Relaxed structures from a DFT study of In on Si's site in free-standing monolayer MoSi2N4

They can include metastable forms and reference structures, such as a clean host or a free molecule. Learned potentials proposed many of the starting structures, and made any amorphous part.

A slab (InMo36N144Si71, charge -1), relaxed in HSE06:
252
Lattice="17.2989 0 0 -8.6494 14.9813 0 0 0 23" pbc="T T F"
N 1.442 0.832 7.949
N 4.321 0.833 7.944
N 7.206 0.833 7.933
N 10.093 0.833 7.933
N 12.978 0.833 7.944
N 15.857 0.832 7.949
N 0 3.33 7.949
N 5.763 3.329 7.935
N 8.649 3.329 7.928
N 11.536 3.329 7.935
N -1.44 5.822 7.944
N 1.44 5.822 7.944
N 4.323 5.824 7.935
N 7.207 5.826 7.925
N 10.092 5.826 7.925
N 12.976 5.824 7.935
N -2.882 8.321 7.933
N 0 8.32 7.938
N 2.882 8.321 7.933
N 5.766 8.323 7.928
N 8.649 8.324 7.925
N 11.533 8.323 7.928
N -4.326 10.822 7.933
N -1.442 10.82 7.935
N 1.442 10.82 7.935
N 4.326 10.822 7.933
N 7.209 10.823 7.935
N 10.09 10.823 7.935
N -5.769 13.32 7.944
N -2.886 13.318 7.938
N 0 13.317 7.935
N 2.886 13.318 7.938
N 5.769 13.32 7.944
N 2.88 3.327 7.95
N 14.419 3.327 7.95
N 8.649 13.321 7.95
Si 5.763 1.664 8.442
Si 8.649 1.664 8.433
Si 11.535 1.664 8.442
Si 4.322 4.16 8.446
Si 7.206 4.161 8.432
Si 10.092 4.161 8.432
Si 12.977 4.16 8.446
Si -2.882 6.656 8.442
Si 0 6.655 8.449
Si 2.881 6.656 8.442
Si 5.765 6.657 8.432
Si 8.649 6.658 8.428
Si 11.533 6.657 8.432
Si -4.325 9.155 8.433
Si -1.442 9.154 8.439
Si 1.441 9.154 8.439
Si 4.324 9.155 8.433
Si 7.208 9.157 8.432
Si 10.091 9.157 8.432
Si -5.768 11.655 8.442
Si -2.884 11.653 8.439
Si 0 11.652 8.439
Si 2.884 11.653 8.439
Si 5.767 11.655 8.442
Si 8.649 11.656 8.446
Si -1.443 14.15 8.439
Si 1.443 14.15 8.439
Si -4.328 14.151 8.449
Si 4.327 14.151 8.449
Si 0 1.665 8.453
Si 2.88 1.664 8.461
Si 14.418 1.664 8.461
Si -1.44 4.159 8.461
Si 1.439 4.159 8.461
Si -7.209 14.152 8.461
Si 7.209 14.152 8.461
N 0 1.665 10.179
N 2.88 1.662 10.191
N 5.763 1.665 10.172
N 8.649 1.664 10.163
N 11.536 1.665 10.172
N 14.418 1.662 10.191
N -1.438 4.16 10.191
N 1.438 4.16 10.191
N 4.321 4.159 10.176
N 7.207 4.163 10.162
N 10.092 4.163 10.162
N 12.978 4.159 10.176
N -2.882 6.656 10.172
N 0 6.655 10.18
N 2.882 6.656 10.172
N 5.767 6.657 10.162
N 8.649 6.658 10.159
N 11.532 6.657 10.162
N -4.324 9.156 10.163
N -1.441 9.155 10.17
N 1.441 9.155 10.17
N 4.324 9.156 10.163
N 7.209 9.156 10.162
N 10.089 9.156 10.162
N -5.768 11.655 10.172
N -2.883 11.653 10.17
N 0 11.652 10.17
N 2.883 11.653 10.17
N 5.768 11.655 10.172
N 8.649 11.657 10.176
N -1.442 14.149 10.17
N 1.442 14.149 10.17
N -7.207 14.153 10.191
N -4.327 14.151 10.18
N 4.327 14.151 10.18
N 7.207 14.153 10.191
Mo 0 0.01 11.424
Mo 2.883 0 11.424
Mo 5.767 0 11.405
Mo 8.649 0.001 11.399
Mo 11.531 0.001 11.405
Mo 14.415 0 11.424
Mo -1.433 2.492 11.424
Mo 1.433 2.492 11.424
Mo 4.324 2.497 11.413
Mo 7.209 2.499 11.393
Mo 10.09 2.499 11.393
Mo 12.975 2.497 11.413
Mo -2.883 4.993 11.413
Mo 0 4.994 11.424
Mo 2.882 4.993 11.413
Mo 5.766 4.994 11.397
Mo 8.649 4.995 11.392
Mo 11.533 4.994 11.397
Mo -1.443 7.492 11.405
Mo 1.442 7.492 11.405
Mo 4.327 7.491 11.393
Mo 7.209 7.49 11.392
Mo 10.09 7.49 11.392
Mo 12.972 7.491 11.393
Mo -2.884 9.987 11.399
Mo 0 9.988 11.401
Mo 2.883 9.987 11.399
Mo 5.767 9.985 11.393
Mo 8.649 9.988 11.397
Mo 11.531 9.985 11.393
Mo -7.208 12.485 11.413
Mo -4.325 12.483 11.405
Mo -1.442 12.484 11.401
Mo 1.441 12.484 11.401
Mo 4.324 12.483 11.405
Mo 7.208 12.485 11.413
N 0 1.665 12.604
N 5.78 1.669 12.629
N 8.649 1.669 12.624
N 11.518 1.669 12.629
N 4.329 4.164 12.637
N 7.211 4.164 12.624
N 10.088 4.164 12.624
N 12.969 4.164 12.637
N -2.894 6.668 12.629
N 0 6.668 12.643
N 2.894 6.668 12.629
N 5.77 6.66 12.624
N 8.649 6.658 12.622
N 11.529 6.66 12.624
N -4.329 9.153 12.624
N -1.444 9.158 12.633
N 1.443 9.158 12.633
N 4.328 9.153 12.624
N 7.209 9.151 12.624
N 10.09 9.151 12.624
N -5.763 11.638 12.629
N -2.882 11.649 12.633
N 2.882 11.649 12.633
N 5.763 11.638 12.629
N 8.649 11.647 12.637
N 0 11.652 12.633
N -4.317 14.144 12.643
N -1.439 14.149 12.633
N 1.438 14.149 12.633
N 4.316 14.144 12.643
N 2.886 1.66 12.666
N 14.413 1.66 12.666
N -1.439 4.166 12.666
N 1.439 4.166 12.666
N -7.203 14.149 12.666
N 7.203 14.149 12.665
Si 2.941 1.637 14.411
Si 14.357 1.637 14.411
Si 5.799 1.666 14.36
Si 8.649 1.667 14.356
Si 11.5 1.666 14.36
Si -1.447 4.226 14.411
Si 1.447 4.226 14.411
Si 4.323 4.16 14.372
Si 7.209 4.165 14.357
Si 10.089 4.165 14.357
Si 12.976 4.16 14.372
Si -2.901 6.686 14.36
Si 0 6.68 14.381
Si 2.901 6.686 14.36
Si 5.77 6.658 14.357
Si 8.649 6.658 14.355
Si 11.528 6.658 14.357
Si -4.327 9.154 14.356
Si -1.443 9.162 14.367
Si 1.443 9.162 14.367
Si 4.327 9.154 14.356
Si 7.21 9.152 14.357
Si 10.089 9.152 14.357
Si -5.751 11.623 14.36
Si -2.878 11.648 14.367
Si 2.878 11.648 14.367
Si 5.751 11.623 14.36
Si 0 11.652 14.366
Si 8.649 11.654 14.372
Si -7.155 14.112 14.411
Si -4.306 14.138 14.381
Si -1.435 14.147 14.367
Si 1.435 14.147 14.367
Si 4.306 14.138 14.381
Si 7.154 14.112 14.411
In 0 1.665 14.754
N 4.405 0.822 14.872
N 7.228 0.83 14.865
N 10.07 0.83 14.865
N 12.893 0.822 14.872
N 2.889 3.332 14.883
N 5.776 3.333 14.862
N 8.649 3.333 14.858
N 11.522 3.333 14.862
N 14.41 3.332 14.883
N 4.333 5.833 14.862
N 7.211 5.828 14.859
N 10.087 5.828 14.859
N 12.966 5.833 14.862
N -1.473 5.901 14.872
N 1.472 5.901 14.872
N -2.892 8.342 14.865
N 0 8.346 14.872
N 2.892 8.342 14.865
N 5.769 8.321 14.858
N 8.649 8.319 14.859
N 11.53 8.321 14.858
N -4.313 10.803 14.865
N -1.438 10.822 14.869
N 1.438 10.822 14.869
N 4.312 10.803 14.865
N 7.206 10.809 14.862
N 10.093 10.809 14.862
N -5.717 13.252 14.872
N -2.864 13.305 14.872
N 0 13.313 14.869
N 2.863 13.305 14.872
N 5.717 13.252 14.872
N 8.649 13.31 14.883
N 1.726 0.668 15.075
N 15.572 0.668 15.075
N 0 3.658 15.075

A slab (InMo36N144Si71, charge -2, net moment 1 μB), relaxed in HSE06:
252
Lattice="17.2989 0 0 -8.6494 14.9813 0 0 0 23" pbc="T T F"
N 1.442 0.832 7.943
N 4.321 0.833 7.939
N 7.206 0.833 7.929
N 10.093 0.832 7.929
N 12.978 0.833 7.939
N 15.857 0.832 7.943
N 0 3.33 7.943
N 2.88 3.327 7.945
N 5.763 3.329 7.93
N 8.649 3.329 7.923
N 11.536 3.329 7.93
N 14.419 3.327 7.945
N -1.44 5.823 7.939
N 1.44 5.822 7.939
N 4.323 5.824 7.93
N 7.207 5.826 7.921
N 10.092 5.825 7.92
N 12.976 5.824 7.931
N -2.882 8.321 7.929
N 0 8.32 7.934
N 2.882 8.321 7.929
N 5.766 8.323 7.923
N 8.649 8.324 7.92
N 11.533 8.323 7.923
N -4.326 10.821 7.929
N -1.442 10.82 7.931
N 1.442 10.819 7.931
N 4.326 10.821 7.929
N 7.209 10.823 7.93
N 10.09 10.823 7.93
N -5.769 13.32 7.939
N -2.886 13.318 7.934
N 0 13.317 7.931
N 2.886 13.318 7.934
N 5.769 13.319 7.939
N 8.649 13.321 7.945
Si 5.763 1.664 8.446
Si 8.649 1.664 8.437
Si 11.535 1.664 8.446
Si 4.322 4.16 8.449
Si 7.206 4.161 8.436
Si 10.092 4.161 8.436
Si 12.977 4.16 8.45
Si -2.882 6.656 8.446
Si 2.881 6.656 8.446
Si 5.765 6.657 8.436
Si 8.649 6.658 8.432
Si 11.533 6.657 8.436
Si -4.325 9.155 8.437
Si -1.442 9.154 8.443
Si 1.441 9.154 8.443
Si 4.325 9.155 8.437
Si 7.208 9.156 8.436
Si 10.09 9.156 8.436
Si -5.768 11.655 8.446
Si -2.884 11.653 8.443
Si 0 11.652 8.443
Si 2.884 11.653 8.443
Si 5.767 11.655 8.445
Si 8.649 11.656 8.45
Si -1.443 14.15 8.443
Si 1.443 14.15 8.443
Si 0 1.665 8.454
Si 2.88 1.664 8.463
Si 14.418 1.664 8.463
Si -1.44 4.16 8.463
Si 1.439 4.159 8.463
Si 0 6.655 8.453
Si -7.209 14.152 8.463
Si -4.328 14.151 8.452
Si 4.327 14.151 8.453
Si 7.208 14.152 8.463
N 0.001 1.665 10.176
N 2.879 1.663 10.19
N 5.762 1.663 10.172
N 8.651 1.665 10.164
N 11.535 1.666 10.172
N 14.418 1.66 10.19
N -1.439 4.162 10.189
N 1.438 4.159 10.19
N 4.322 4.16 10.176
N 7.205 4.164 10.162
N 10.092 4.161 10.162
N 12.98 4.159 10.177
N -2.882 6.653 10.172
N 0.001 6.655 10.18
N 2.88 6.656 10.172
N 5.766 6.655 10.162
N 8.651 6.659 10.159
N 11.531 6.658 10.162
N -4.323 9.156 10.164
N -1.443 9.155 10.17
N 1.441 9.152 10.171
N 4.326 9.156 10.164
N 7.208 9.157 10.162
N 10.089 9.154 10.162
N -5.77 11.656 10.172
N -2.884 11.651 10.17
N 0.002 11.653 10.17
N 2.882 11.654 10.17
N 5.768 11.653 10.172
N 8.651 11.658 10.177
N 1.442 14.147 10.17
N -7.207 14.151 10.189
N -4.326 14.151 10.18
N -1.444 14.15 10.171
N 4.329 14.152 10.18
N 7.205 14.154 10.19
Mo 0 0.009 11.421
Mo 2.882 0 11.423
Mo 5.767 0.001 11.404
Mo 8.649 0.001 11.398
Mo 11.532 0.001 11.404
Mo 14.416 0.001 11.424
Mo -1.434 2.493 11.421
Mo 1.433 2.492 11.421
Mo 4.323 2.497 11.412
Mo 7.209 2.499 11.392
Mo 10.09 2.499 11.392
Mo 12.976 2.496 11.412
Mo -2.882 4.992 11.412
Mo -0.001 4.993 11.423
Mo 2.882 4.992 11.412
Mo 5.765 4.993 11.396
Mo 8.649 4.995 11.391
Mo 11.533 4.994 11.396
Mo -1.442 7.491 11.404
Mo 1.442 7.491 11.404
Mo 4.327 7.49 11.392
Mo 7.209 7.49 11.39
Mo 10.09 7.49 11.391
Mo 12.971 7.49 11.392
Mo -2.884 9.987 11.398
Mo 0 9.987 11.401
Mo 2.884 9.987 11.398
Mo 5.768 9.986 11.392
Mo 8.65 9.988 11.396
Mo 11.531 9.985 11.392
Mo -7.209 12.486 11.412
Mo -4.325 12.484 11.404
Mo -1.442 12.484 11.401
Mo 1.442 12.485 11.401
Mo 4.325 12.483 11.404
Mo 7.208 12.486 11.412
N 0.001 1.665 12.594
N 5.78 1.667 12.626
N 8.651 1.67 12.621
N 11.517 1.67 12.627
N 4.331 4.165 12.635
N 7.209 4.165 12.622
N 10.088 4.162 12.622
N 12.971 4.164 12.635
N -2.894 6.666 12.626
N 0.002 6.668 12.64
N 2.892 6.669 12.626
N 5.77 6.657 12.622
N 8.651 6.659 12.62
N 11.527 6.66 12.622
N 10.09 9.15 12.622
N -4.327 9.154 12.621
N -1.445 9.159 12.63
N 1.443 9.155 12.63
N 4.33 9.154 12.621
N 7.207 9.153 12.622
N -5.765 11.639 12.626
N -2.883 11.647 12.63
N 5.763 11.636 12.627
N 8.651 11.648 12.635
N 0.002 11.653 12.63
N 2.881 11.651 12.631
N -4.316 14.145 12.64
N 1.438 14.148 12.631
N 4.319 14.145 12.64
N -1.44 14.151 12.63
N 2.883 1.662 12.664
N 14.414 1.659 12.664
N -1.44 4.166 12.664
N 1.438 4.163 12.664
N -7.204 14.148 12.664
N 7.202 14.151 12.664
Si 8.649 6.658 14.349
Si 2.941 1.636 14.406
Si 14.357 1.636 14.407
Si 5.799 1.666 14.354
Si 8.649 1.667 14.35
Si 11.5 1.666 14.355
Si -1.447 4.226 14.407
Si 1.446 4.226 14.407
Si 4.323 4.16 14.366
Si 7.209 4.165 14.351
Si 10.089 4.165 14.351
Si 12.976 4.16 14.366
Si -2.901 6.686 14.354
Si 0 6.68 14.375
Si 2.901 6.686 14.355
Si 5.77 6.658 14.351
Si 11.528 6.658 14.351
Si -4.327 9.154 14.35
Si -1.443 9.162 14.361
Si 1.443 9.162 14.361
Si 4.327 9.154 14.35
Si 7.21 9.152 14.351
Si 10.089 9.152 14.351
Si -5.751 11.623 14.354
Si -2.878 11.647 14.361
Si 2.878 11.648 14.361
Si 5.751 11.623 14.355
Si 0 11.652 14.36
Si 8.649 11.654 14.366
Si -7.155 14.113 14.407
Si -4.306 14.138 14.375
Si -1.435 14.147 14.361
Si 1.435 14.147 14.361
Si 4.306 14.138 14.375
Si 7.154 14.113 14.407
In -0.001 1.664 14.725
N 4.405 0.822 14.874
N 7.229 0.83 14.867
N 10.07 0.83 14.867
N 12.893 0.821 14.875
N 2.889 3.333 14.885
N 5.777 3.333 14.865
N 8.649 3.333 14.86
N 11.522 3.333 14.865
N 14.409 3.332 14.886
N 4.333 5.833 14.865
N 7.211 5.828 14.861
N 10.087 5.828 14.861
N 12.965 5.833 14.865
N -1.473 5.901 14.874
N 1.472 5.901 14.874
N -2.892 8.342 14.867
N 0 8.346 14.875
N 2.892 8.342 14.867
N 5.769 8.321 14.86
N 8.649 8.319 14.861
N 11.53 8.321 14.86
N -4.313 10.803 14.867
N -1.438 10.822 14.871
N 1.438 10.821 14.871
N 4.312 10.803 14.867
N 7.206 10.809 14.865
N 10.093 10.809 14.864
N -5.717 13.252 14.874
N -2.864 13.305 14.875
N 0 13.313 14.871
N 2.863 13.305 14.875
N 5.716 13.252 14.875
N 8.649 13.31 14.886
N 1.725 0.668 15.078
N 15.573 0.668 15.08
N 0 3.657 15.079

A slab (InMo36N144Si71, net moment 1 μB), relaxed in rev-vdW-DF2:
252
Lattice="17.4158 0 0 -8.7079 15.0825 0 0 0 23" pbc="T T F"
N 1.452 0.838 7.929
N 4.35 0.839 7.924
N 7.254 0.838 7.912
N 10.161 0.838 7.912
N 13.066 0.839 7.925
N 15.964 0.838 7.93
N 2.899 3.35 7.93
N 14.517 3.349 7.931
N 0 3.352 7.929
N 5.802 3.351 7.914
N 8.708 3.352 7.906
N 11.614 3.351 7.914
N -1.45 5.861 7.924
N 1.45 5.861 7.924
N 4.352 5.863 7.914
N 7.256 5.865 7.903
N 10.16 5.865 7.903
N 13.064 5.863 7.914
N -2.902 8.377 7.912
N 0 8.376 7.916
N 2.902 8.377 7.912
N 5.805 8.379 7.906
N 8.708 8.38 7.903
N 11.611 8.379 7.906
N -4.355 10.895 7.912
N -1.452 10.893 7.913
N 1.452 10.893 7.913
N 4.355 10.895 7.912
N 7.258 10.896 7.914
N 10.158 10.896 7.914
N -5.808 13.41 7.924
N -2.905 13.408 7.916
N 0 13.407 7.913
N 2.905 13.408 7.917
N 5.808 13.41 7.924
N 8.708 13.411 7.93
Si 0 1.676 8.428
Si 2.9 1.675 8.436
Si 5.803 1.676 8.416
Si 8.708 1.676 8.408
Si 11.613 1.676 8.417
Si 14.516 1.675 8.436
Si -1.449 4.188 8.436
Si 1.449 4.188 8.436
Si 4.351 4.188 8.42
Si 7.256 4.189 8.406
Si 10.16 4.189 8.406
Si 13.065 4.188 8.421
Si -2.901 6.701 8.417
Si 0 6.701 8.424
Si 2.901 6.701 8.416
Si 5.805 6.702 8.406
Si 8.708 6.703 8.402
Si 11.611 6.702 8.406
Si -4.354 9.217 8.408
Si -1.451 9.216 8.413
Si 1.451 9.216 8.413
Si 4.354 9.217 8.408
Si 7.257 9.218 8.406
Si 10.159 9.218 8.406
Si -5.806 11.733 8.416
Si -2.904 11.732 8.413
Si 0 11.731 8.413
Si 2.904 11.732 8.413
Si 5.806 11.733 8.417
Si 8.708 11.734 8.421
Si -7.257 14.247 8.436
Si -4.356 14.246 8.423
Si -1.452 14.245 8.413
Si 1.452 14.245 8.414
Si 4.356 14.246 8.424
Si 7.257 14.247 8.436
N 7.256 4.191 10.149
N 10.16 4.191 10.149
N 5.806 6.702 10.149
N 8.708 6.703 10.146
N 11.61 6.702 10.149
N 7.258 9.217 10.149
N 10.158 9.217 10.149
N 0 1.676 10.168
N 2.9 1.673 10.18
N 5.803 1.676 10.16
N 8.708 1.675 10.151
N 11.613 1.675 10.16
N 14.516 1.673 10.181
N -1.448 4.189 10.18
N 1.448 4.189 10.18
N 4.35 4.187 10.164
N 13.066 4.187 10.165
N -2.901 6.701 10.16
N 0 6.702 10.167
N 2.901 6.701 10.16
N -4.353 9.218 10.15
N -1.45 9.217 10.157
N 1.451 9.217 10.157
N 4.353 9.218 10.15
N -5.806 11.733 10.159
N -2.902 11.731 10.157
N 0 11.731 10.157
N 2.902 11.732 10.157
N 5.806 11.733 10.16
N 8.708 11.736 10.164
N -7.256 14.248 10.18
N -4.355 14.245 10.167
N -1.451 14.244 10.157
N 1.452 14.244 10.157
N 4.355 14.246 10.168
N 7.256 14.248 10.18
Mo 0 0.009 11.426
Mo 5.808 0 11.404
Mo 8.708 0 11.398
Mo 11.608 0 11.404
Mo -1.443 2.509 11.426
Mo 1.443 2.509 11.426
Mo 4.354 2.512 11.412
Mo 7.259 2.516 11.393
Mo 10.157 2.516 11.393
Mo 13.062 2.512 11.413
Mo -2.901 5.029 11.412
Mo 0 5.031 11.424
Mo 2.901 5.029 11.412
Mo 5.805 5.027 11.397
Mo 8.708 5.029 11.391
Mo 11.611 5.027 11.397
Mo -1.452 7.544 11.404
Mo 1.452 7.544 11.404
Mo 4.357 7.542 11.392
Mo 7.258 7.541 11.391
Mo 10.158 7.541 11.391
Mo 13.059 7.542 11.393
Mo -2.902 10.055 11.398
Mo 0 10.056 11.401
Mo 2.903 10.055 11.398
Mo 5.806 10.052 11.393
Mo 8.708 10.056 11.397
Mo 11.61 10.052 11.392
Mo -7.255 12.569 11.412
Mo -4.352 12.567 11.404
Mo -1.451 12.568 11.401
Mo 1.451 12.568 11.401
Mo 4.352 12.567 11.404
Mo 7.255 12.569 11.412
Mo -5.802 15.081 11.423
Mo 5.802 15.081 11.424
N 0 1.676 12.613
N 5.82 1.68 12.639
N 8.708 1.68 12.636
N 11.595 1.68 12.64
N 4.358 4.192 12.648
N 7.259 4.192 12.636
N 10.156 4.192 12.636
N 13.058 4.192 12.649
N -2.914 6.714 12.639
N 2.914 6.714 12.639
N 5.809 6.705 12.636
N 8.708 6.703 12.634
N 11.607 6.705 12.636
N -4.358 9.215 12.635
N -1.453 9.22 12.645
N 1.453 9.22 12.645
N 4.357 9.215 12.636
N 7.257 9.213 12.636
N 10.158 9.213 12.636
N -5.801 11.716 12.639
N -2.901 11.728 12.645
N 0 11.731 12.645
N 2.901 11.728 12.645
N 5.801 11.716 12.639
N 8.708 11.726 12.648
N -1.448 14.245 12.645
N 1.448 14.245 12.645
N 2.907 1.67 12.674
N 14.508 1.67 12.675
N -1.449 4.196 12.675
N 1.449 4.196 12.674
N 0 6.714 12.654
N -7.249 14.243 12.674
N -4.344 14.239 12.654
N 4.344 14.239 12.654
N 7.249 14.243 12.675
Si 14.453 1.65 14.434
Si 2.962 1.65 14.433
Si 5.839 1.678 14.384
Si 8.708 1.679 14.381
Si 11.577 1.677 14.384
Si 4.353 4.189 14.396
Si 7.259 4.193 14.381
Si 10.157 4.193 14.381
Si 13.062 4.189 14.396
Si -1.459 4.254 14.433
Si 1.459 4.254 14.433
Si -2.921 6.732 14.384
Si 0 6.726 14.405
Si 2.921 6.732 14.384
Si 5.81 6.703 14.381
Si 8.708 6.703 14.379
Si 11.606 6.703 14.381
Si -4.356 9.216 14.38
Si -1.453 9.224 14.391
Si 1.453 9.224 14.391
Si 4.356 9.216 14.38
Si 7.259 9.213 14.381
Si 10.157 9.213 14.381
Si -5.79 11.701 14.384
Si -2.898 11.726 14.391
Si 0 11.731 14.391
Si 2.897 11.726 14.391
Si 5.79 11.701 14.384
Si 8.708 11.732 14.396
Si -7.204 14.206 14.433
Si -4.335 14.233 14.404
Si -1.445 14.243 14.391
Si 1.445 14.243 14.392
Si 4.334 14.234 14.405
Si 7.204 14.206 14.433
In -0.001 1.676 14.803
N 4.434 0.828 14.89
N 7.277 0.836 14.886
N 10.139 0.836 14.886
N 12.981 0.828 14.891
N 2.909 3.355 14.901
N 5.816 3.355 14.882
N 8.708 3.355 14.879
N 11.6 3.355 14.883
N 14.507 3.355 14.903
N -1.483 5.94 14.89
N 1.483 5.94 14.89
N 4.362 5.872 14.882
N 7.26 5.867 14.88
N 10.156 5.867 14.88
N 13.053 5.872 14.883
N -2.911 8.398 14.885
N 0 8.402 14.893
N 2.911 8.398 14.886
N 5.808 8.378 14.878
N 8.708 8.375 14.88
N 11.608 8.378 14.878
N -4.342 10.876 14.885
N -1.448 10.895 14.89
N 1.448 10.895 14.89
N 4.342 10.876 14.886
N 7.255 10.882 14.882
N 10.161 10.882 14.882
N -5.757 13.343 14.89
N 5.756 13.342 14.891
N -2.883 13.396 14.893
N 0 13.403 14.891
N 2.883 13.396 14.894
N 8.708 13.4 14.901
N 1.741 0.671 15.095
N 15.675 0.671 15.097
N 0 3.686 15.095
